Relaxed structures from a DFT study of these cases:
- bis(ethylcyclopentadienyl)ruthenium adsorbed on a full inhibitor layer of (dimethylamino)trimethylsilane (bound by SiMe3(NMe2) + H* → SiC3H9* + C2H7N; 3.4 per nm²) on amorphous InGaZnO4 with 6.9 OH per nm²
- the reaction O-H* + Ru(EtCp)2 → O-Ru(EtCp)* + EtCpH (Ru(EtCp)2 = bis(ethylcyclopentadienyl)ruthenium) at a full inhibitor layer of (dimethylamino)trimethylsilane (bound by SiMe3(NMe2) + H* → SiC3H9* + C2H7N; 3.4 per nm²) on amorphous InGaZnO4 with 6.9 OH per nm²
- the reaction O-[C3H9Si]* + Ru(EtCp)2 → O-Ru(EtCp)* + [C3H9Si]EtCp (Ru(EtCp)2 = bis(ethylcyclopentadienyl)ruthenium) at a full inhibitor layer of (dimethylamino)trimethylsilane (bound by SiMe3(NMe2) + H* → SiC3H9* + C2H7N; 3.4 per nm²) on amorphous InGaZnO4 with 6.9 OH per nm²
- bis(ethylcyclopentadienyl)ruthenium adsorbed on a full inhibitor layer of (dimethylamino)trimethylsilane (bound by SiMe3(NMe2) + H* → SiC3H9* + C2H7N; 3.4 per nm²), less one molecule per cell, on amorphous InGaZnO4 with 6.9 OH per nm²
- the reaction O-H* + Ru(EtCp)2 → O-Ru(EtCp)* + EtCpH (Ru(EtCp)2 = bis(ethylcyclopentadienyl)ruthenium) at a full inhibitor layer of (dimethylamino)trimethylsilane (bound by SiMe3(NMe2) + H* → SiC3H9* + C2H7N; 3.4 per nm²), less one molecule per cell, on amorphous InGaZnO4 with 6.9 OH per nm²
- the reaction O-[C3H9Si]* + Ru(EtCp)2 → O-Ru(EtCp)* + [C3H9Si]EtCp (Ru(EtCp)2 = bis(ethylcyclopentadienyl)ruthenium) at a full inhibitor layer of (dimethylamino)trimethylsilane (bound by SiMe3(NMe2) + H* → SiC3H9* + C2H7N; 3.4 per nm²), less one molecule per cell, on amorphous InGaZnO4 with 6.9 OH per nm²

They can include metastable forms and reference structures, such as a clean host or a free molecule. Learned potentials proposed many of the starting structures, and made any amorphous part.

A slab (C23Ga12H56In12O55RuSi3Zn12), relaxed in r2SCAN+rVV10 with the first 49 atoms held:
174
Lattice="10.829 0 0 0.3179 10.7511 0 0 0 32.5" pbc="T T F"
H 6.159 1.301 6.038
H 9.985 6.903 6
O 6.706 1.677 6.732
H 1.831 8.44 6.737
O 10.09 6.826 6.95
O 8.868 9.608 7.05
H 6.772 5.285 7.134
O 2.513 8.651 7.381
H 3.297 10.146 7.561
Zn 3.717 7.121 7.902
Zn 6.086 3.032 8.03
O 6.423 4.947 7.963
O 2.601 5.678 8.016
In 7.698 0.346 8.124
Zn 0.766 6.134 8.088
Ga 9.493 8.29 8.071
O 3.888 10.652 8.162
O 5.386 7.717 8.442
O 4.489 2.702 9.114
O 0.259 7.92 9.051
O 1.716 3.176 9.243
Zn 1.709 9.127 9.236
Ga 4.83 9.322 9.173
O 7.258 2.042 9.269
In 2.622 1.39 9.402
H 9.552 5.044 9.396
O 10.501 5.272 9.447
O 6.345 10.305 9.376
O 8.415 7.617 9.45
In 3.377 4.463 9.578
In 6.727 6.307 9.645
O 9.246 10.389 9.787
O 0.994 0.127 9.881
O 3.435 8.629 10.243
In 5.629 1.426 10.6
O 8.09 4.944 10.619
O 4.987 5.459 10.582
Ga 10.218 0.599 10.681
O 9.913 2.411 10.734
Zn 8.079 2.971 10.749
In 10.23 7.105 10.838
In 7.68 9.351 10.783
In 0.573 3.853 10.89
O 3.678 0.929 11.12
O 2.184 5.177 11.183
Zn 4.381 7.154 11.381
O 6.287 7.765 11.385
O 6.467 2.804 11.964
Zn 2.419 8.977 11.968
O 0.542 8.522 11.9
O 6.563 0.077 11.972
O 10.416 5.527 12.213
O 1.557 2.4 12.348
Zn 5.679 4.584 12.273
Ga 8.694 4.96 12.446
O 8.745 8.319 12.477
O 10.021 0.383 12.551
Ga 2.946 1.232 12.81
O 3.269 7.345 12.881
Ga 7.098 7.522 13.057
Ga 10.235 9.375 13.083
O 8.913 3.295 13.236
O 7.181 5.701 13.207
In 2.269 5.421 13.291
O 2.939 10.208 13.308
In 6.56 1.31 13.58
O 4.233 4.626 13.598
In 10.787 2.22 13.703
O 4.429 1.668 13.875
O 5.978 8.457 14.139
Zn 4.088 8.618 14.102
Ga 4.69 3.288 14.73
O 0.986 4.051 14.681
O 1.321 6.597 14.819
O 10.703 9.611 14.862
O 7.458 0.021 14.956
O 1.376 1.28 15.011
O 6.541 2.987 15.021
Ga 8.335 3.447 15.028
Zn 1.808 10.17 14.98
H 1.861 7.261 15.286
O 9.072 5.063 15.458
Ga 6.854 9.296 15.528
O 9.577 2.197 15.574
O 2.947 8.762 15.684
Zn 9.204 0.372 15.768
Ga 0.181 5.394 15.784
O 8.12 8.023 15.863
H 5.074 5.954 16.095
O 3.646 3.38 16.252
H 3.61 9.093 16.318
Zn 10.077 8.556 16.357
In 1.588 2.691 16.473
Ga 8.473 6.386 16.616
O 5.434 9.675 16.623
O 10.289 6.785 16.889
H 5.004 7.448 17.026
H 5.471 10.547 17.027
H 6.961 1.016 17.058
H 4.111 3.107 17.053
C 4.835 6.371 17.081
H 3.768 6.206 17.25
O 0.708 4.435 17.375
O 9.745 10.142 17.475
H 2.069 8.853 17.589
H 5.908 3.235 17.69
O 7.483 5.728 17.935
C 7.252 1.073 18.11
O 2.203 1.742 18.241
H 7.789 2.017 18.232
H 6.91 8.607 18.278
Si 5.923 5.605 18.392
C 5.583 3.786 18.575
C 2.301 9.091 18.616
H 6.34 1.144 18.705
H 4.535 8.861 18.722
Si 8.638 10.406 18.674
H 4.53 3.592 18.782
Si 0.495 4.674 19.022
C 7.626 8.889 19.049
H 9.425 3.164 19.129
C 3.604 9.056 19.231
H 0.1 2.248 19.345
H 2.665 5.775 19.255
H 9.285 6.076 19.34
H 8.264 8.027 19.259
Ru 2.433 0.254 19.361
H 6.152 3.393 19.419
H 10.75 7.086 19.356
H 0.306 9.555 19.475
C 10.407 3.167 19.613
C 10.33 6.123 19.642
C 1.363 9.439 19.632
H 2.831 4.056 19.65
C 2.188 4.927 19.755
H 3.723 2.17 19.999
H 7.064 9.086 19.968
C 5.673 6.311 20.105
H 5.683 7.397 20.154
H 9.936 0.709 20.317
C 9.028 0.111 20.352
H 5.487 0.085 20.524
H 4.724 5.962 20.519
C 3.431 9.315 20.62
H 10.235 3.174 20.693
H 10.366 6.04 20.736
H 2.118 5.178 20.816
H 6.476 5.941 20.751
H 8.27 0.7 20.879
C 3.923 1.582 20.888
C 2.061 9.579 20.88
H 6.059 1.671 20.984
H 9.534 9.97 20.955
C 5.254 0.943 21.161
H 1.587 2.825 21.377
H 4.217 9.392 21.356
H 10.866 8.13 22.047
C 3.26 1.741 22.08
C 1.437 9.783 22.22
H 0.667 10.555 22.161
C 2.009 2.508 22.331
C 5.187 0.607 22.614
C 0.813 8.48 22.73
H 1.264 1.858 22.803
H 3.009 4.379 22.803
H 1.566 7.692 22.804
H 2.196 10.133 22.924
H 5.959 0.072 23.149
C 4.034 1.091 23.124
C 2.255 3.718 23.237
H 1.337 4.291 23.378
H 0.365 8.619 23.716
H 3.721 1.024 24.159
H 2.613 3.409 24.221

A slab (C23Ga12H56In12O55RuSi3Zn12), relaxed in r2SCAN+rVV10 with the first 49 atoms held:
174
Lattice="10.829 0 0 0.3179 10.7511 0 0 0 32.5" pbc="T T F"
H 6.159 1.301 6.038
H 9.985 6.903 6
O 6.706 1.677 6.732
H 1.831 8.44 6.737
O 10.09 6.826 6.95
O 8.868 9.608 7.05
H 6.772 5.285 7.134
O 2.513 8.651 7.381
H 3.297 10.146 7.561
Zn 3.717 7.121 7.902
Zn 6.086 3.032 8.03
O 6.423 4.947 7.963
O 2.601 5.678 8.016
In 7.698 0.346 8.124
Zn 0.766 6.134 8.088
Ga 9.493 8.29 8.071
O 3.888 10.652 8.162
O 5.386 7.717 8.442
O 4.489 2.702 9.114
O 0.259 7.92 9.051
O 1.716 3.176 9.243
Zn 1.709 9.127 9.236
Ga 4.83 9.322 9.173
O 7.258 2.042 9.269
In 2.622 1.39 9.402
H 9.552 5.044 9.396
O 10.501 5.272 9.447
O 6.345 10.305 9.376
O 8.415 7.617 9.45
In 3.377 4.463 9.578
In 6.727 6.307 9.645
O 9.246 10.389 9.787
O 0.994 0.127 9.881
O 3.435 8.629 10.243
In 5.629 1.426 10.6
O 8.09 4.944 10.619
O 4.987 5.459 10.582
Ga 10.218 0.599 10.681
O 9.913 2.411 10.734
Zn 8.079 2.971 10.749
In 10.23 7.105 10.838
In 7.68 9.351 10.783
In 0.573 3.853 10.89
O 3.678 0.929 11.12
O 2.184 5.177 11.183
Zn 4.381 7.154 11.381
O 6.287 7.765 11.385
O 6.467 2.804 11.964
Zn 2.419 8.977 11.968
O 0.543 8.52 11.903
O 6.561 0.076 11.975
O 10.419 5.525 12.216
Zn 5.678 4.585 12.271
O 1.559 2.402 12.363
Ga 8.695 4.959 12.444
O 8.746 8.318 12.478
O 10.022 0.383 12.553
Ga 2.951 1.232 12.807
O 3.268 7.346 12.882
Ga 7.098 7.519 13.055
Ga 10.235 9.374 13.082
O 8.913 3.296 13.24
O 7.182 5.699 13.209
In 2.267 5.422 13.289
O 2.935 10.21 13.311
In 6.564 1.313 13.58
O 4.231 4.627 13.6
In 10.785 2.217 13.71
O 4.429 1.666 13.878
O 5.979 8.452 14.143
Zn 4.089 8.618 14.099
Ga 4.69 3.288 14.729
O 0.985 4.05 14.693
O 1.319 6.598 14.821
O 10.702 9.61 14.863
O 7.458 0.023 14.959
O 1.356 1.275 15.042
O 6.539 2.989 15.025
Ga 8.332 3.451 15.03
Zn 1.807 10.166 14.977
H 1.862 7.26 15.287
O 9.069 5.066 15.466
Ga 6.853 9.298 15.528
O 9.57 2.201 15.581
O 2.954 8.764 15.688
Zn 9.207 0.373 15.767
Ga 0.177 5.398 15.787
O 8.118 8.029 15.879
H 5.073 5.964 16.109
O 3.647 3.375 16.256
H 3.626 9.102 16.31
Zn 10.076 8.558 16.357
In 1.585 2.706 16.473
Ga 8.472 6.389 16.624
O 5.434 9.681 16.627
O 10.289 6.788 16.895
H 4.998 7.456 17.043
H 5.468 10.564 17.008
H 6.972 1.024 17.058
H 4.116 3.105 17.056
C 4.835 6.378 17.097
H 3.769 6.208 17.268
O 0.707 4.441 17.385
O 9.75 10.144 17.48
H 2.114 8.885 17.593
H 5.914 3.246 17.691
O 7.487 5.735 17.949
C 7.256 1.078 18.112
H 7.792 2.022 18.24
O 2.202 1.766 18.263
H 6.908 8.616 18.281
Si 5.927 5.611 18.403
C 5.588 3.791 18.579
C 2.332 9.114 18.625
H 6.34 1.146 18.701
H 4.562 8.879 18.749
Si 8.64 10.409 18.674
H 4.535 3.596 18.781
Si 0.493 4.688 19.029
H 9.422 3.18 19.137
C 7.625 8.895 19.051
H 2.658 5.798 19.262
H 9.287 6.095 19.35
H 8.261 8.031 19.259
C 3.628 9.076 19.251
Ru 2.452 0.287 19.373
H 0.092 2.264 19.374
H 6.157 3.394 19.422
H 10.753 7.102 19.36
H 0.328 9.581 19.46
C 10.4 3.187 19.63
C 10.333 6.14 19.649
C 1.383 9.463 19.629
H 2.836 4.08 19.653
C 2.187 4.946 19.762
H 3.746 2.202 19.996
H 7.065 9.092 19.972
C 5.676 6.313 20.119
H 5.69 7.398 20.17
H 9.928 0.719 20.325
C 9.029 0.108 20.355
H 5.499 0.092 20.516
H 4.724 5.967 20.53
C 3.442 9.336 20.636
H 10.219 3.205 20.707
H 10.372 6.058 20.743
H 2.118 5.196 20.823
H 6.476 5.938 20.766
H 8.263 0.682 20.888
C 3.924 1.583 20.869
C 2.069 9.603 20.885
H 9.546 9.964 20.948
H 6.06 1.68 20.977
C 5.257 0.949 21.151
H 1.594 2.837 21.352
H 4.221 9.414 21.379
H 10.878 8.14 22.038
C 3.257 1.743 22.062
C 1.435 9.804 22.22
H 0.661 10.571 22.156
C 2.008 2.514 22.307
C 5.182 0.614 22.603
C 0.818 8.496 22.726
H 1.256 1.866 22.771
H 3.016 4.375 22.799
H 1.577 7.715 22.805
H 2.188 10.158 22.928
H 5.953 0.08 23.142
C 4.025 1.093 23.108
C 2.252 3.72 23.22
H 1.336 4.3 23.348
H 0.362 8.634 23.709
H 3.707 1.025 24.142
H 2.592 3.406 24.208

A slab (C16Ga12H46In12O55RuSi3Zn12), relaxed in r2SCAN+rVV10 with the first 49 atoms held:
157
Lattice="10.829 0 0 0.3179 10.7511 0 0 0 32.5" pbc="T T F"
H 6.159 1.301 6.038
H 9.985 6.903 6
O 6.706 1.677 6.732
H 1.831 8.44 6.737
O 10.09 6.826 6.95
O 8.868 9.608 7.05
H 6.772 5.285 7.134
O 2.513 8.651 7.381
H 3.297 10.146 7.561
Zn 3.717 7.121 7.902
Zn 6.086 3.032 8.03
O 6.423 4.947 7.963
O 2.601 5.678 8.016
In 7.698 0.346 8.124
Zn 0.766 6.134 8.088
Ga 9.493 8.29 8.071
O 3.888 10.652 8.162
O 5.386 7.717 8.442
O 4.489 2.702 9.114
O 0.259 7.92 9.051
O 1.716 3.176 9.243
Zn 1.709 9.127 9.236
Ga 4.83 9.322 9.173
O 7.258 2.042 9.269
In 2.622 1.39 9.402
H 9.552 5.044 9.396
O 10.501 5.272 9.447
O 6.345 10.305 9.376
O 8.415 7.617 9.45
In 3.377 4.463 9.578
In 6.727 6.307 9.645
O 9.246 10.389 9.787
O 0.994 0.127 9.881
O 3.435 8.629 10.243
In 5.629 1.426 10.6
O 8.09 4.944 10.619
O 4.987 5.459 10.582
Ga 10.218 0.599 10.681
O 9.913 2.411 10.734
Zn 8.079 2.971 10.749
In 10.23 7.105 10.838
In 7.68 9.351 10.783
In 0.573 3.853 10.89
O 3.678 0.929 11.12
O 2.184 5.177 11.183
Zn 4.381 7.154 11.381
O 6.287 7.765 11.385
O 6.467 2.804 11.964
Zn 2.419 8.977 11.968
O 0.557 8.497 11.915
O 6.589 0.077 11.967
O 1.551 2.383 12.117
O 10.4 5.533 12.209
Zn 5.662 4.564 12.295
Ga 8.682 4.971 12.434
O 9.98 0.337 12.534
O 8.765 8.304 12.473
Ga 2.901 1.191 12.865
O 3.314 7.312 12.904
Ga 7.112 7.515 13.043
Ga 10.272 9.335 13.126
O 8.894 3.3 13.21
O 7.183 5.697 13.216
In 2.32 5.414 13.292
O 3.084 10.107 13.294
In 10.759 2.204 13.441
In 6.59 1.281 13.587
O 4.258 4.565 13.66
O 4.481 1.618 13.87
Zn 4.17 8.635 14.099
O 6.079 8.402 14.235
O 1.623 1.32 14.422
O 0.949 4.048 14.564
Ga 4.713 3.197 14.773
O 1.447 6.516 14.922
O 10.759 9.575 14.9
O 7.538 0.003 14.963
O 6.606 2.953 15.034
Ga 8.409 3.417 15.025
Zn 1.896 10.28 15.19
H 1.938 7.283 15.288
O 9.754 2.179 15.455
O 9.128 5.017 15.545
O 2.974 8.697 15.647
Ga 6.993 9.255 15.601
Zn 9.321 0.351 15.71
Ga 0.255 5.329 15.815
H 5.175 5.704 15.913
In 1.419 2.482 16.117
O 8.331 8.087 16.052
O 3.583 3.082 16.265
H 3.541 8.892 16.404
Zn 10.323 8.526 16.51
Ga 8.565 6.377 16.695
H 4.95 7.272 16.66
C 4.831 6.199 16.829
O 5.614 9.545 16.773
O 1.219 0.58 16.925
H 3.672 3.838 16.857
H 3.754 6.019 16.924
H 6.851 0.931 16.986
O 10.394 6.671 17.009
H 5.591 10.46 17.067
O 0.943 4.192 17.292
H 1.986 7.406 17.567
O 9.857 10.418 17.566
O 7.43 5.774 17.921
C 7.131 1.137 18.019
H 7.522 2.159 18.03
H 5.589 3.268 18.022
Si 5.853 5.716 18.323
H 3.832 9.281 18.292
Ru 1.026 9.975 18.287
C 1.914 8.083 18.402
H 6.23 1.143 18.639
H 7.452 8.66 18.6
Si 8.422 0.007 18.759
C 5.451 3.97 18.845
C 2.89 9.07 18.778
H 9.198 4.061 18.977
Si 0.856 4.164 18.964
H 0.668 1.661 19.14
H 2.827 5.711 19.083
H 2.346 2.187 19.168
H 4.424 3.876 19.202
H 10.82 7.45 19.341
H 9.749 5.646 19.446
C 0.846 8.105 19.358
C 8.03 9.157 19.381
C 1.334 2.443 19.502
C 9.97 4.584 19.546
H 5.5 7.902 19.455
H 6.112 3.654 19.657
H 8.809 8.464 19.706
H 9.25 2.058 19.85
C 2.136 5.254 19.79
C 5.501 6.856 19.761
C 2.366 9.737 19.915
C 9.078 1.033 20.176
H 4.533 6.64 20.217
H 7.36 9.324 20.229
C 1.113 9.129 20.3
H 1.695 6.065 20.367
H 2.816 10.585 20.413
H 2.728 4.644 20.477
H 6.271 6.732 20.527
H 9.992 0.669 20.632
H 1.332 2.41 20.596
H 9.854 4.312 20.599
H 8.303 1.067 20.95
H 10.139 9.316 21.439
C 0.391 9.347 21.59
H 0.63 10.337 21.988
H 0.505 7.285 22.259
C 0.795 8.277 22.609
H 1.875 8.274 22.766
H 0.308 8.454 23.57
